Relaxed structures: GaSb/Al0.4375Ga0.5625As0.125Sb0.875 on GaSb(001)

Each layer is strained to the substrate's lattice, and an alloy is one quasirandom cell.

Bulk Al0.4375Ga0.5625As0.125Sb0.875, strained in its (001) plane (7 Al, 2 As, 9 Ga and 14 Sb atoms), relaxed in r2SCAN+rVV10:
32
Lattice="8.6394 0 0 0 8.6394 0 0 0 12.0841" pbc="T T T"
Al 4.315 0.112 0.668
Ga 4.243 4.244 0.75
Al 0 -0.001 0.756
Ga 0.091 4.317 0.817
Sb 2.181 0.013 2.25
Sb 6.456 0.003 2.249
As 2.181 4.299 2.218
Sb 6.47 4.308 2.236
Al 2.162 2.274 3.683
Al 2.173 6.358 3.657
Al 6.481 2.163 3.787
Ga 6.459 6.464 3.758
Sb 0.027 2.185 5.272
Sb 4.297 2.176 5.275
Sb 0.011 6.451 5.258
Sb 4.303 6.46 5.263
Al 0.012 0.009 6.804
Ga 4.32 4.323 6.798
Ga 8.635 4.309 6.83
Ga 4.305 8.633 6.783
Sb 2.182 0.013 8.343
Sb 6.453 0.015 8.348
Sb 2.178 4.306 8.328
Sb 6.457 4.305 8.333
Ga 2.167 6.47 9.812
Ga 6.466 6.456 9.843
Al 2.275 2.168 9.913
Ga 6.38 2.185 9.917
Sb 0.007 2.181 11.345
Sb 0.016 6.456 11.339
As 4.311 2.191 11.362
Sb 4.299 6.465 11.351

A superlattice of the two layers (12 Al, 3 As, 36 Ga and 45 Sb atoms), relaxed in r2SCAN:
96
Lattice="8.6394 0 0 0 8.6394 0 0 0 36.454" pbc="T T T"
Ga 0.023 8.627 0.735
Ga 4.319 4.323 0.802
Ga 8.636 4.334 0.777
Ga 4.294 8.636 0.75
Sb 2.152 4.327 2.311
Sb 6.484 4.324 2.308
Sb 2.154 8.631 2.3
Sb 6.482 8.635 2.253
Ga 6.481 2.148 3.808
Ga 2.152 2.158 3.82
Ga 2.156 6.481 3.833
Ga 6.48 6.491 3.816
Sb 4.32 2.156 5.339
Sb 8.634 2.155 5.348
Sb 4.322 6.484 5.349
Sb 8.634 6.484 5.353
Ga 4.319 0.002 6.875
Ga 8.637 0.001 6.88
Ga 4.32 4.318 6.871
Ga 8.635 4.319 6.875
Sb 2.159 0.001 8.401
Sb 6.477 0.001 8.4
Sb 2.159 4.319 8.402
Sb 6.477 4.319 8.402
Ga 2.159 2.157 9.931
Ga 6.478 2.158 9.926
Ga 2.159 6.483 9.929
Ga 6.477 6.482 9.924
Sb 4.322 2.154 11.454
Sb 8.634 2.155 11.454
Sb 4.322 6.484 11.454
Sb 8.634 6.486 11.451
Ga 4.329 0.001 12.992
Ga 8.63 0 12.99
Ga 4.32 4.318 12.968
Ga 8.638 4.321 12.966
Sb 2.159 0 14.503
Sb 2.158 4.32 14.484
Sb 6.48 4.322 14.49
Sb 6.48 8.638 14.549
Ga 2.152 2.169 16.015
Ga 6.489 2.193 16.05
Ga 2.163 6.471 16.015
Ga 6.477 6.446 16.057
Sb 0.02 2.186 17.571
Sb 4.302 2.19 17.558
Sb 0.023 6.45 17.559
Sb 4.298 6.455 17.566
Al 4.313 0.001 19.066
Ga 0.101 4.324 19.139
Ga 4.231 4.322 19.137
Al 0.007 8.632 19.065
As 2.164 4.32 20.581
Sb 6.485 4.326 20.58
Sb 2.158 8.633 20.607
Sb 6.483 8.623 20.598
Al 2.162 2.274 22.021
Al 2.153 6.359 22.032
Al 6.484 2.164 22.114
Ga 6.485 6.462 22.125
Sb 0.026 2.185 23.61
Sb 4.301 2.179 23.606
Sb 0.013 6.454 23.641
Sb 4.308 6.46 23.604
Ga 4.322 4.322 25.143
Ga 4.309 8.637 25.12
Al 0.015 0.02 25.159
Ga 8.637 4.302 25.181
Sb 2.189 0.017 26.688
Sb 6.452 0.018 26.692
Sb 2.181 4.302 26.676
Sb 6.457 4.301 26.68
Ga 2.17 6.471 28.157
Ga 6.467 6.457 28.186
Al 2.278 2.167 28.262
Ga 6.379 2.183 28.264
Sb 0.008 2.179 29.691
As 4.312 2.19 29.707
Sb 0.017 6.459 29.684
Sb 4.301 6.467 29.697
Al 4.316 0.115 31.095
Al 0 0.001 31.189
Ga 4.247 4.242 31.178
Ga 0.093 4.317 31.244
As 2.183 4.297 32.642
Sb 2.185 0.017 32.675
Sb 6.452 0.006 32.679
Sb 6.473 4.305 32.667
Al 2.162 2.276 34.112
Al 2.183 6.358 34.07
Al 6.479 2.162 34.222
Ga 6.449 6.465 34.184
Sb 0.016 6.457 35.646
Sb 0.029 2.184 35.703
Sb 4.291 2.186 35.71
Sb 4.294 6.453 35.697
